Relaxed structures: amorphous Nb37La32Zr31 oxide

A learned potential made each cell by melting and quenching, and DFT then relaxed it at 0 K.

A cell of the glass, with its volume free (La10Nb12O65Zr10), relaxed in r2SCAN+rVV10:
97
Lattice="11.0598 0 0 0 11.0598 0 0 0 11.0598" pbc="T T T"
O 5.406 5.643 0.133
O 2.939 0.031 0.171
Nb 9.946 7.959 0.159
O 2.15 2.894 0.344
La 3.37 6.904 0.371
O 6.295 10.564 0.411
O 7.097 2.904 0.783
O 0.587 7.53 0.899
Nb 10.113 0.52 1.027
Nb 4.508 10.142 0.965
O 4.716 1.292 1.25
Zr 6.934 1.15 1.514
O 2.761 9.015 1.532
O 10.492 2.19 1.66
La 7.092 6.516 1.688
O 5.223 8.283 1.696
O 10.638 4.896 1.811
O 9.369 7.595 2.064
O 11.055 10.246 2.08
O 8.572 0.224 2.36
O 4.214 3.806 2.438
O 2.263 6.018 2.432
Zr 0.228 6.565 2.632
Nb 1.749 9.703 2.888
O 5.046 10.407 2.96
O 2.206 0.369 3.215
O 7.702 4.746 3.158
O 4.868 6.553 3.302
O 6.568 2.158 3.463
Nb 3.587 5.122 3.495
La 10.43 3.364 3.647
Nb 5.097 8.543 3.692
La 3.994 1.724 3.76
O 0.652 8.345 3.809
O 6.993 8.438 3.918
La 9.335 9.647 3.857
O 3.174 9.024 4.167
O 2.294 3.679 4.285
O 10.494 1.139 4.405
O 10.976 5.561 4.447
Nb 6.905 3.718 4.475
O 5.161 4.317 4.874
O 2.905 5.934 5.303
O 8.832 3.995 5.394
O 9.341 7.92 5.56
O 5.106 7.982 5.644
O 10.913 10.134 5.697
O 4.881 0.872 5.849
O 7.383 6.076 5.812
Zr 9.584 5.948 5.893
O 7.81 10.1 5.949
La 2.006 8.131 5.968
Nb 0.067 1.064 6.123
O 0.357 3.076 6.063
Nb 1.744 4.442 6.053
Zr 7.113 8.006 6.138
O 2.063 1.005 6.209
O 6.903 2.641 6.186
Zr 6.945 0.704 6.947
O 9.3 1.534 6.862
O 0.596 5.851 6.914
La 4.862 5.668 7.02
O 3.024 3.907 7.162
Nb 3.632 0.448 7.262
Zr 9.771 9.447 7.276
O 2.95 9.824 7.445
Zr 8.389 3.436 7.485
O 9.247 5.316 7.76
O 2.873 6.752 7.852
O 8.465 8.035 7.901
O 0.351 8.379 7.874
O 10.947 0.078 8.01
O 6.205 7.279 8.142
O 5.461 10.974 8.087
O 8.304 10.574 8.375
O 6.829 4.652 8.462
O 7.449 1.937 8.604
Nb 1.226 6.698 8.787
O 3.005 1.166 8.935
O 9.77 3.072 9.022
Zr 9.401 1.086 9.127
Zr 8.05 6.342 9.067
La 6.54 9.328 9.467
La 1.502 10.211 9.548
O 10.236 6.731 9.796
O 4.69 3.016 9.924
O 1.943 7.998 9.914
O 1.587 5.345 9.999
Zr 6.363 4.05 10.428
O 0.018 1.072 10.49
O 4.43 9.022 10.487
O 10.237 9.685 10.634
O 7.974 7.824 10.744
Nb 3.492 1.905 10.797
O 8.067 5.222 10.779
La 11.022 3.814 10.869
O 8.53 0.822 11.006

A cell of the glass, with its volume free (La10Nb12O65Zr10), relaxed in r2SCAN+rVV10:
97
Lattice="11.1788 0 0 0 11.1788 0 0 0 11.1788" pbc="T T T"
O 9.453 4.514 0.121
La 10.392 6.873 0.278
Zr 7.354 4.948 0.467
O 0.201 0.5 1.026
O 1.144 3.013 0.964
O 0.61 8.743 1.169
La 2.683 4.731 1.285
Zr 2.193 1.318 1.551
O 4.024 0.488 1.81
La 5.528 2.324 1.758
O 8.236 6.328 1.8
O 9.047 8.905 1.798
O 2.933 7.053 1.885
O 5.949 8.479 1.943
La 10.219 2.803 1.989
O 7.953 3.467 2.144
O 6.04 4.913 2.141
Zr 10.577 10.185 2.08
O 3.346 2.903 2.605
O 11.176 6.636 2.578
Nb 7.587 8.048 2.649
Nb 1.623 8.01 2.67
O 9.428 0.536 2.946
O 6.532 0.74 3.131
O 2.6 9.548 3.193
O 1.3 1.018 3.445
O 0.828 4.197 3.367
Nb 7.534 4.951 3.449
La 4.837 10.238 3.484
O 0.154 9.502 3.751
O 9.462 4.81 3.865
O 7.369 9.491 3.934
O 7.336 6.836 4.13
Nb 8.04 0.291 4.169
Nb 0.017 5.645 4.268
O 1.578 6.987 4.431
La 2.355 2.959 4.776
O 6.615 4.199 4.85
Nb 1.505 10.665 4.798
O 8.245 1.88 5.143
O 3.595 5.339 5.096
O 4.7 8.483 5.083
O 3.242 0.439 5.242
O 6.168 0.112 5.803
O 10.196 6.62 5.815
Zr 3.252 7.351 5.803
O 2.06 9.148 5.812
O 0.848 4.711 5.903
O 8.603 10.587 5.86
O 0.254 11.033 6.028
O 4.333 2.844 6.103
Zr 5.131 4.687 6.137
La 6.768 8.667 6.27
Zr 4.572 0.867 6.782
Zr 7.88 1.007 6.939
O 7.38 6.314 6.911
O 1.163 2.272 6.999
O 4.797 6.619 7.016
La 0.139 8.985 7.295
O 9.808 4.291 7.445
Nb 9.289 6.223 7.434
Nb 0.64 3.834 7.623
O 8.933 8.296 7.618
O 2.031 7.427 7.651
O 4.306 10.379 7.928
O 6.289 1.677 8.092
O 5.404 4.367 8.21
O 2.291 4.601 8.376
O 7.678 10.729 8.405
O 8.893 1.784 8.547
O 3.677 1.597 8.591
O 1.437 10.534 8.604
Zr 6.164 6.237 8.691
O 10.662 6.637 8.682
O 6.504 8.276 8.762
O 8.125 5.421 9.104
Nb 2.389 6.327 9.123
Nb 3.081 10.898 9.339
O 11.119 3.232 9.364
Zr 9.094 3.667 9.431
Nb 8.439 9.106 9.364
Zr 5.016 2.821 9.477
O 10.158 9.837 9.507
O 4.088 6.724 9.606
La 0.022 0.876 9.887
Nb 7.474 0.859 9.988
O 7.124 3.265 10.331
O 3.43 9.551 10.531
O 8.473 7.749 10.574
O 2.299 0.902 10.673
O 5.728 1.16 10.685
O 1.451 6.183 10.714
O 6.188 6.257 10.762
O 7.407 10.252 10.754
La 5.384 8.557 10.868
O 8.945 1.425 11.034
O 4.291 3.586 11.153

A cell of the glass, with its volume free (La10Nb12O65Zr10), relaxed in r2SCAN+rVV10:
97
Lattice="11.1449 0 0 0 11.1449 0 0 0 11.1449" pbc="T T T"
O 2.004 2.004 0.142
Zr 6.181 3.602 0.166
O 3.524 6.194 0.281
O 9.545 9.516 0.41
O 6.094 10.622 0.357
La 11.093 5.474 0.525
Nb 0.209 9.4 0.471
O 9.907 1.647 0.733
Nb 7.626 6.32 0.972
O 7.11 8.101 1.03
O 6.595 1.935 1.337
O 4.378 3.813 1.325
O 1.851 4.468 1.493
Nb 2.458 0.809 1.557
O 7.207 4.528 1.722
O 1.534 10.282 1.689
O 4.174 0.691 2.241
Zr 3.589 5.567 2.165
O 10.244 4.299 2.284
O 10.972 8.657 2.378
Nb 6.293 0.408 2.473
O 8.146 0.175 2.629
La 8.629 2.703 2.554
O 1.997 6.933 2.678
O 8.543 6.66 2.763
O 5.062 6.793 2.816
La 8.575 9.043 2.895
O 1.877 1.841 2.966
O 6.087 9.712 3.164
Nb 1.484 8.53 3.439
La 0.674 4.065 3.842
O 3.227 9.137 3.918
O 6.143 1.464 4.01
O 3.219 4.566 4.08
Zr 5.112 8.215 4.123
O 10.224 2.022 4.334
La 3.86 2.066 4.39
O 7.968 4.011 4.638
O 0.909 10.625 4.602
Zr 8.453 5.891 4.653
O 10.421 5.77 4.884
O 6.946 7.607 4.936
O 1.078 7.899 5.101
O 9.365 8.663 5.299
Nb 0.214 0.98 5.431
O 4.184 6.851 5.531
O 3.995 0.14 5.683
O 1.369 2.443 5.688
Nb 3.352 5.233 5.911
O 6.954 10.253 6.135
La 8.038 2.338 6.302
O 4.026 3.452 6.295
O 1.56 5.373 6.26
Nb 7.929 8.583 6.484
La 2.313 9.506 6.486
O 9.841 0.535 6.561
O 8.727 6.624 6.642
Zr 10.827 7.074 6.556
O 4.719 8.971 6.666
Nb 5.322 10.947 6.944
O 5.855 1.575 7.187
O 1.196 0.238 7.36
O 0.177 8.892 7.467
O 9.494 3.398 7.559
O 6.765 4.012 7.631
O 4.372 5.49 7.68
Nb 4.824 7.398 7.81
O 2.717 7.585 7.94
O 6.725 7.573 7.893
La 0.587 3.843 8.02
O 8.851 9.198 8.036
Zr 5.017 3.355 8.122
O 10.77 6.007 8.18
Zr 10.471 10.649 8.216
O 3.751 11.102 8.352
La 8.481 5.203 8.777
O 6.086 10.353 8.79
O 2.739 2.737 8.904
O 0.07 1.612 9.09
Zr 2.039 0.881 9.261
O 8.974 0.313 9.451
O 4.583 7.841 9.578
O 1.782 5.221 9.802
O 5.358 1.879 9.939
O 4.697 4.219 9.936
Zr 2.585 7.074 9.898
Nb 5.019 0.091 10.127
O 10.398 3.911 10.117
La 7.658 9.206 10.127
O 0.642 10.414 10.056
Nb 9.562 2.071 10.183
O 7.903 3.042 10.206
O 6.736 5.572 10.607
O 3.249 11.064 10.835
Zr 2.932 3.874 10.868
O 9.095 6.578 10.98
O 0.964 7.797 10.964

A cell of the glass, with its volume free (La10Nb12O65Zr10), relaxed in r2SCAN+rVV10:
97
Lattice="11.1162 0 0 0 11.1162 0 0 0 11.1162" pbc="T T T"
O 1.372 4.619 0.143
O 10.327 5.777 0.35
La 7.44 1.894 0.546
O 8.408 8.037 0.666
Zr 10.455 7.951 0.681
Zr 2.882 3.222 0.761
O 1.33 7.163 0.939
O 5.678 7.364 0.905
Zr 6.908 9.439 0.906
O 1.191 2.341 1.065
La 7.821 5.847 1.129
O 8.271 10.82 1.342
La 0.035 0.363 1.376
O 4.938 10.056 1.425
O 4.414 2.29 1.837
Nb 0.681 5.558 1.919
O 7.05 3.588 2.192
O 10.597 4.096 2.218
O 2.564 4.813 2.219
O 2.541 11.084 2.198
La 2.761 8.63 2.259
O 0.212 9.071 2.301
Nb 4.329 0.312 2.599
O 10.149 6.836 2.561
O 6.56 1.003 2.754
O 7.102 9.235 2.96
O 9.612 0.851 3.321
O 7.296 6.086 3.367
Nb 5.83 2.894 3.512
Nb 8.104 10.905 3.468
O 1.133 6.239 3.74
O 3.636 7.067 3.907
O 4.77 4.418 3.993
La 8.95 4.476 3.958
Nb 10.8 8.101 3.976
O 4.418 10.122 3.968
Nb 2.932 4.947 4.149
O 4.574 1.594 4.267
La 5.928 7.591 4.288
O 9.56 9.402 4.286
O 1.554 8.97 4.357
O 2.045 3.423 4.587
O 7.125 2.985 4.867
O 9.585 6.506 5.075
O 7.47 0.237 5.167
Zr 2.455 7.629 5.737
O 9.729 3.445 5.768
O 2.574 5.602 5.913
O 0.163 8.064 6.047
La 4.88 0.103 6.06
La 0.609 10.683 6.12
O 4.097 8.568 6.239
Zr 8.36 1.954 6.321
O 6.673 7.415 6.494
O 9.912 0.863 6.712
La 1.058 3.713 6.744
Nb 9.941 6.783 6.852
O 2.794 10.634 7.283
O 6.703 1.107 7.542
O 0.138 5.72 7.545
O 8.943 8.307 7.514
O 1.17 1.527 7.568
O 3.983 1.902 7.711
O 5.756 4.363 7.812
O 2.181 7.75 7.797
O 8.414 5.84 7.864
O 5.55 9.907 7.944
O 8.65 2.717 8.21
Nb 7.165 7.363 8.201
O 0.003 10.304 8.215
O 2.847 4.416 8.394
Zr 3.695 8.909 8.36
Nb 4.402 3.432 8.726
O 5.231 7.435 8.707
Zr 10.464 1.389 8.806
Nb 6.853 10.895 8.865
Nb 2.537 0.79 8.954
Zr 7.485 4.136 9.001
O 8.744 0.11 9.113
O 11.082 3.359 9.158
Zr 9.757 9.354 9.186
O 7.491 8.967 9.428
La 1.468 6.253 9.552
O 10.659 7.624 9.674
O 3.322 10.422 9.739
O 6.072 2.969 9.916
O 6.828 6.056 9.888
O 1.001 0.778 10
O 3.312 2.24 10.121
O 3.379 7.672 10.291
Nb 4.917 6.604 10.49
O 6.288 0.035 10.596
O 4.209 4.887 10.686
O 8.494 3.991 10.8
O 9.821 1.733 10.98
O 10.466 9.825 11.017
Zr 10.618 3.616 11.077
